Relaxed point defects in Zr5Ge3 (P63/mcm)

Each is one defect in a periodic cell, named by the atoms that it adds and removes. Nearby atoms may have rearranged, and its site needn't be the most stable one. Unless it was free, the lattice is the bulk crystal's, which may come from another functional.

One Zr vacancy (Ge18Zr29), relaxed in r2SCAN:
47
Lattice="8.0849 0 -5.6142 -4.0425 7.0018 -5.6142 4.0425 7.0018 5.6142" pbc="T T T"
Ge 6.514 2.716 -7
Zr 5.073 5.221 -7.002
Ge -0.909 6.999 -7.01
Zr 2.004 7.002 -7.014
Zr 5.079 8.787 -7.024
Ge 6.503 11.301 -7.041
Zr 0 4.668 -5.599
Zr 0.013 9.328 -5.614
Zr 7.058 1.783 -4.227
Ge 1.549 2.721 -4.187
Ge 5.609 4.283 -4.229
Zr 3.015 5.212 -4.204
Zr -1.978 7.007 -4.204
Ge 0.911 6.983 -4.187
Zr 6.1 7 -4.227
Ge 8.99 7.005 -4.229
Zr 3.023 8.767 -4.215
Ge 5.606 9.717 -4.219
Ge 1.569 11.292 -4.219
Zr 7.065 12.238 -4.215
Zr 8.085 4.668 -2.982
Zr 4.042 2.331 -2.807
Zr 0.003 9.337 -2.807
Zr 8.082 9.337 -2.807
Zr 4.042 11.67 -2.807
Zr 0 4.668 -2.632
Zr 1.027 1.783 -1.387
Ge 6.536 2.721 -1.427
Ge 2.476 4.283 -1.385
Zr 5.07 5.212 -1.41
Ge -0.905 7.005 -1.385
Zr 1.985 7 -1.387
Ge 7.174 6.983 -1.427
Zr 10.063 7.007 -1.41
Zr 5.062 8.767 -1.4
Ge 2.479 9.717 -1.396
Ge 6.516 11.292 -1.396
Zr 1.019 12.238 -1.4
Zr 8.085 4.668 -0.015
Zr 8.072 9.328 0
Zr 0 9.351 0
Ge 1.571 2.716 1.385
Zr 3.012 5.221 1.387
Zr 6.081 7.002 1.4
Ge 8.994 6.999 1.396
Zr 3.006 8.787 1.41
Ge 1.582 11.301 1.427
